Relaxed surfaces of ZrCuAu (I4mm)

Miller indices refer to the conventional cell with roughly a = 3.4 Å, c = 8.8 Å. A slab's termination, or an adsorbate's site, needn't be the most stable one. Unless it was free, the lattice is the bulk crystal's, which may come from another functional.

A (110) slab (5 Au, 5 Cu and 5 Zr atoms, net moment 0.8 μB), relaxed in r2SCAN:
15
Lattice="4.8599 0 0 -2.43 4.3459 0 0 0 24.7199" pbc="T T F"
Zr 0 0.08 7.46
Au 2.43 1.571 7.516
Cu 0 2.963 7.601
Zr 2.43 0.001 9.914
Au 0 1.525 9.931
Cu 2.43 2.929 9.921
Zr 0 0.011 12.36
Au 2.43 1.56 12.36
Cu 0 2.89 12.36
Zr 2.43 0.001 14.805
Au 0 1.525 14.789
Cu 2.43 2.929 14.799
Cu 0 2.963 17.119
Au 2.43 1.571 17.203
Zr 0 0.08 17.26

A (112) slab (5 Au, 5 Cu and 5 Zr atoms, net moment 1.6 μB), relaxed in r2SCAN with the first 5 atoms held:
15
Lattice="4.8599 0 0 0 4.9792 0 0 0 24.9551" pbc="T T F"
Au 2.43 3.986 11.092
Cu 0 0.169 11.742
Zr 2.43 1.448 12.457
Au 0 2.8 13.213
Cu 2.43 3.962 13.863
Cu 0 2.577 7.798
Zr 2.43 3.863 8.357
Au 0 0.211 8.764
Cu 2.43 1.402 9.505
Zr 0 2.593 10.342
Zr 0 0.276 14.552
Au 2.43 1.565 15.448
Cu 0 2.783 15.998
Zr 2.43 4.04 16.657
Au 0 0.401 17.232

A (211) slab (7 Au, 7 Cu and 7 Zr atoms, net moment 2 μB), relaxed in r2SCAN with the first 7 atoms held:
21
Lattice="4.9792 0 0 1.4215 6.8111 0 0 0 25.092" pbc="T T F"
Au 3.986 3.816 11.052
Zr 1.448 5.091 11.539
Cu 3.962 6.404 12.04
Au 5.172 0.968 12.565
Zr 2.633 2.242 13.052
Cu 5.148 3.556 13.553
Au 2.8 4.93 14.078
Cu 2.477 1.539 7.796
Au 5.084 2.838 8.07
Zr 2.653 4.079 8.554
Cu 5.179 5.34 9.1
Au 2.799 6.662 9.483
Zr 3.876 1.125 9.95
Cu 1.421 2.454 10.521
Zr 5.241 6.22 14.59
Cu 1.349 0.751 15.031
Au 4.006 2.149 15.644
Zr 1.492 3.338 16.147
Cu 4.03 4.639 16.497
Au 1.717 5.958 17.05
Zr 2.771 0.356 17.357
